Relaxed structures: Cmcm Sr2Ta2O7(010) on I-42d CuInS2(110)

2 cells of Sr2Ta2O7(010) on 1 of CuInS2(110), with [101] along [1-11]; the film is strained by −1.7% and −2.4% in the plane and +1.8% along its normal. The learned potential PET-MAD placed the film on the substrate, for up to three pairs of terminations. DFT then relaxed up to 6 Å on each side of the interface, with the rest of the substrate held and the rest of the film rigid, and the same atoms of each slab alone.

The interface (12 Cu, 12 In, 56 O, 24 S, 16 Sr and 16 Ta atoms), relaxed in r2SCAN+rVV10:
136
Lattice="6.7768 0 0 -2.3177 6.3681 0 0 0 64" pbc="T T F"
S 1.046 3.769 7.555
S 5.702 0.843 7.679
In 1.35 5.997 8.287
Cu -0.854 2.984 8.355
Cu 2.058 3.312 9.537
S 4.342 3.916 9.624
In 0.067 0.03 9.704
S 2.329 0.976 9.844
S 1.138 4.064 11.53
In 5.593 3.179 11.639
Cu 1.089 6.367 11.639
S 5.591 0.704 11.764
S 2.187 0.704 13.476
Cu 0 0 13.588
In 2.23 3.184 13.588
S 4.546 4.072 13.701
S 5.705 0.888 15.419
In 3.388 0 15.532
Cu -1.159 3.184 15.532
S 1.028 3.888 15.645
S 4.416 3.888 17.363
In 0 0 17.475
Cu 2.23 3.184 17.475
S 2.316 0.888 17.588
S 1.157 4.072 19.306
Cu 3.388 0 19.419
In -1.159 3.184 19.419
S 5.575 0.704 19.532
S 2.187 0.704 21.25
Cu 0 0 21.362
In 2.23 3.184 21.362
S 4.546 4.072 21.475
S 5.705 0.888 23.193
In 3.388 0 23.306
Cu -1.159 3.184 23.306
S 1.028 3.888 23.419
S 4.406 3.908 25.126
In 6.758 0.022 25.276
S 2.298 0.904 25.325
Cu 2.219 3.203 25.267
S 1.172 4.061 27.131
Cu 1.038 6.35 27.124
In -1.155 3.214 27.165
S 5.502 0.734 27.317
S 2.131 0.564 28.934
In 2.316 2.923 29.044
Cu 4.427 6.343 29.018
S 4.499 4.063 29.212
O 1.544 3.535 30.995
Sr 1.613 6.029 30.979
O 6.213 0.555 31.063
O 3.719 1.938 31.735
Sr -0.849 2.971 31.687
O -0.575 5.388 31.804
Ta 2.496 2.967 32.587
Ta -1.998 6.217 32.556
O 3.578 4.623 32.694
O 1.112 1.625 32.981
O 5.695 0.656 34.131
O 1.263 4.005 34.127
O 3.391 2.413 34.374
O -1.188 5.575 34.402
Ta 4.661 1.486 35.463
Ta 0.118 4.696 35.459
Sr 3.484 4.698 35.532
Sr 1.264 1.507 35.568
O -0.958 3.062 35.645
O 1.211 6.291 35.743
O 5.787 0.714 36.992
O 3.515 2.301 36.989
O 1.24 3.898 36.992
O -1.032 5.485 36.989
O 1.263 1.508 38.265
O 3.492 4.692 38.265
Sr -1.009 3.099 38.457
Ta 2.38 3.1 38.503
Ta -2.168 6.284 38.503
Sr 1.221 6.283 38.457
O 5.745 0.726 39.738
O 3.565 2.283 39.731
O 1.198 3.91 39.738
O -0.982 5.467 39.731
O -1.01 3.102 41.096
O 1.219 6.286 41.096
Ta 4.653 1.51 41.396
Ta 0.106 4.694 41.396
O 5.748 0.754 42.697
O 3.562 2.261 42.702
O 1.2 3.938 42.697
O -0.985 5.446 42.702
Sr 1.267 1.508 42.934
Sr 3.496 4.692 42.934
Sr 4.655 1.507 44.876
Sr 0.108 4.691 44.876
O 2.361 0.754 45.118
O 0.175 2.259 45.111
O 4.59 3.938 45.118
O 2.404 5.444 45.111
Ta 1.263 1.506 46.417
Ta 3.493 4.69 46.417
O 2.375 3.103 46.719
O -2.173 6.287 46.719
O 2.354 0.727 48.082
O 0.176 2.283 48.085
O 4.583 3.911 48.082
O 2.406 5.467 48.085
Ta -1.009 3.1 49.313
Ta 1.221 6.284 49.313
Sr 2.379 3.099 49.356
Sr -2.168 6.283 49.356
O 4.652 1.507 49.552
O 0.105 4.691 49.552
O 2.401 0.709 50.827
O 0.126 2.306 50.83
O 4.63 3.893 50.827
O 2.355 5.49 50.83
O 2.378 3.101 52.103
O -2.17 6.285 52.103
Ta 1.264 1.51 52.336
Sr 4.653 1.509 52.312
Sr 0.106 4.693 52.312
Ta 3.494 4.694 52.336
O 2.421 0.697 53.589
O 0.092 2.328 53.573
O 4.65 3.881 53.589
O 2.321 5.512 53.573
O 4.651 1.508 54.942
O 0.104 4.692 54.942
Ta -1.001 3.093 55.323
Ta 1.228 6.277 55.323
Sr 2.397 3.086 55.933
Sr -2.151 6.27 55.933
O 0.167 2.273 56.449
O 2.397 5.457 56.449
O 2.391 0.715 56.474
O 4.621 3.899 56.474

The strained slab of Cmcm Sr2Ta2O7(010) alone (56 O, 16 Sr and 16 Ta atoms), relaxed in r2SCAN+rVV10:
88
Lattice="6.7768 0 0 -2.3177 6.3681 0 0 0 38.4" pbc="T T F"
O 5.688 0.667 6.641
O 3.459 2.233 6.642
O 1.241 3.993 6.641
O -0.994 5.553 6.642
Sr -1.037 3.11 6.657
Sr 1.188 6.296 7.455
Ta 2.349 3.112 7.787
Ta -2.2 6.295 7.787
O 1.109 1.607 8.161
O 3.585 4.618 8.167
O 5.717 0.6 9.528
O 3.383 2.231 9.524
O 1.312 3.987 9.527
O -1.017 5.624 9.524
Sr 1.218 1.53 10.789
Ta 4.61 1.504 10.768
Ta 0.084 4.718 10.767
Sr 3.477 4.693 10.79
O -1.042 3.112 10.91
O 1.19 6.294 11.072
O 5.755 0.726 12.278
O 3.483 2.313 12.275
O 1.208 3.91 12.278
O -1.064 5.497 12.275
O 1.231 1.521 13.551
O 3.46 4.705 13.551
Sr -1.041 3.111 13.744
Sr 1.189 6.295 13.744
Ta 2.348 3.112 13.79
Ta -2.2 6.296 13.79
O 5.713 0.739 15.024
O 3.533 2.295 15.017
O 1.166 3.923 15.024
O -1.014 5.479 15.017
O -1.042 3.114 16.383
O 1.187 6.298 16.383
Ta 4.621 1.522 16.683
Ta 0.074 4.706 16.683
O 5.716 0.767 17.984
O 3.53 2.274 17.989
O 1.168 3.951 17.984
O -1.017 5.458 17.989
Sr 1.235 1.52 18.22
Sr 3.464 4.704 18.22
Sr 4.623 1.519 20.162
Sr 0.076 4.703 20.162
O 2.329 0.766 20.404
O 0.143 2.272 20.397
O 4.558 3.95 20.404
O 2.372 5.456 20.397
Ta 1.231 1.518 21.704
Ta 3.461 4.702 21.704
O 2.343 3.115 22.006
O -2.205 6.299 22.006
O 2.322 0.739 23.368
O 0.144 2.295 23.371
O 4.551 3.924 23.368
O 2.374 5.48 23.371
Ta -1.041 3.112 24.599
Sr 2.347 3.111 24.642
Sr -2.2 6.295 24.642
Ta 1.189 6.296 24.599
O 4.62 1.519 24.838
O 0.073 4.704 24.838
O 2.369 0.721 26.114
O 0.094 2.318 26.117
O 4.598 3.905 26.114
O 2.323 5.502 26.117
O 2.346 3.113 27.39
O -2.202 6.297 27.39
Ta 1.232 1.522 27.622
Sr 4.621 1.521 27.599
Sr 0.074 4.705 27.599
Ta 3.462 4.706 27.622
O 2.389 0.709 28.875
O 0.06 2.34 28.859
O 4.618 3.893 28.875
O 2.289 5.524 28.859
O 4.619 1.52 30.228
O 0.072 4.704 30.228
Ta -1.033 3.105 30.61
Ta 1.196 6.289 30.61
Sr 2.365 3.098 31.22
Sr -2.183 6.282 31.22
O 0.135 2.285 31.735
O 2.365 5.469 31.735
O 2.359 0.727 31.76
O 4.589 3.911 31.76
